Relaxed crystal structures

CaCuSi (P-6m2), relaxed in r2SCAN:
{"group": "P-6m2", "cell": {"a": 4.034, "c": 4.262}, "sites": [["Ca", "1a", 0, 0, 0], ["Cu", "1d", "1/3", "2/3", 0.5], ["Si", "1f", "2/3", "1/3", 0.5]]}

SrCuZn (Pnma), relaxed in r2SCAN:
{"group": "Pnma", "cell": {"a": 7.548, "b": 4.52, "c": 7.782}, "sites": [["Sr", "4c", 0.0082, 0.25, 0.6977], ["Cu", "4c", 0.319, 0.25, 0.4197], ["Zn", "4c", 0.1755, 0.25, 0.0764]]}

CaCuZn (P-6m2), no spin, relaxed in r2SCAN:
{"group": "P-6m2", "cell": {"a": 4.258, "c": 3.934}, "sites": [["Ca", "1a", 0, 0, 0], ["Cu", "1d", "1/3", "2/3", 0.5], ["Zn", "1f", "2/3", "1/3", 0.5]]}

SrCuSi (P-6m2), relaxed in PBEsol:
{"group": "P-6m2", "cell": {"a": 4.055, "c": 4.619}, "sites": [["Sr", "1a", 0, 0, 0], ["Cu", "1d", "1/3", "2/3", 0.5], ["Si", "1f", "2/3", "1/3", 0.5]]}
